Relaxed surfaces of La2RhSi (R3m)

Miller indices refer to the conventional cell with roughly a = 4.2 Å, c = 21.3 Å. A slab's termination, or an adsorbate's site, needn't be the most stable one. Unless it was free, the lattice is the bulk crystal's, which may come from another functional.

A (0001) slab (4 La, 2 Rh and 2 Si atoms, net moment 1.6 μB), relaxed in RPBE with the first 4 atoms held:
8
Lattice="4.2559 0 0 0 7.3662 0 0 0 19.4135" pbc="T T F"
La 2.128 3.677 6.619
La 0 7.36 6.619
Rh 2.128 1.222 8.294
Rh 0 4.905 8.294
Si 0 2.449 8.614
Si 2.128 6.132 8.614
La 2.128 3.676 10.345
La 0 7.359 10.345

A (0001) slab with H added as an adsorbate (1 H, 8 La, 4 Rh and 4 Si atoms, net moment 3.4 μB), relaxed in RPBE with the first 8 atoms held:
17
Lattice="4.2559 7.3662 0 -4.2559 7.3662 0 0 0 19.4135" pbc="T T F"
La 0 7.36 6.619
La -2.128 11.043 6.619
La 2.128 11.043 6.619
La 0 14.726 6.619
Rh 0 4.905 8.294
Rh -2.128 8.588 8.294
Rh 2.128 8.588 8.294
Rh 0 12.271 8.294
Si -0.003 2.45 8.584
Si -2.128 6.128 8.585
Si 0.003 9.817 8.584
Si 2.128 6.132 8.677
La 2.128 11.041 10.311
La -4.161 7.414 10.401
La -0.095 7.414 10.4
La -2.128 10.932 10.4
H -2.128 8.586 11.433

A (0001) slab with H added as an adsorbate (1 H, 8 La, 4 Rh and 4 Si atoms, net moment 3.3 μB), relaxed in RPBE with the first 8 atoms held:
17
Lattice="4.2559 7.3662 0 -4.2559 7.3662 0 0 0 19.4135" pbc="T T F"
La 0 7.36 6.619
La -2.128 11.043 6.619
La 2.128 11.043 6.619
La 0 14.726 6.619
Rh 0 4.905 8.294
Rh -2.128 8.588 8.294
Rh 2.128 8.588 8.294
Rh 0 12.271 8.294
Si 0 9.815 8.445
Si 0 2.488 8.667
Si -2.095 6.113 8.667
Si 2.094 6.113 8.667
La 0 14.726 10.345
La 0 7.545 10.408
La -1.967 10.95 10.408
La 1.967 10.95 10.408
H 0 9.815 11.557
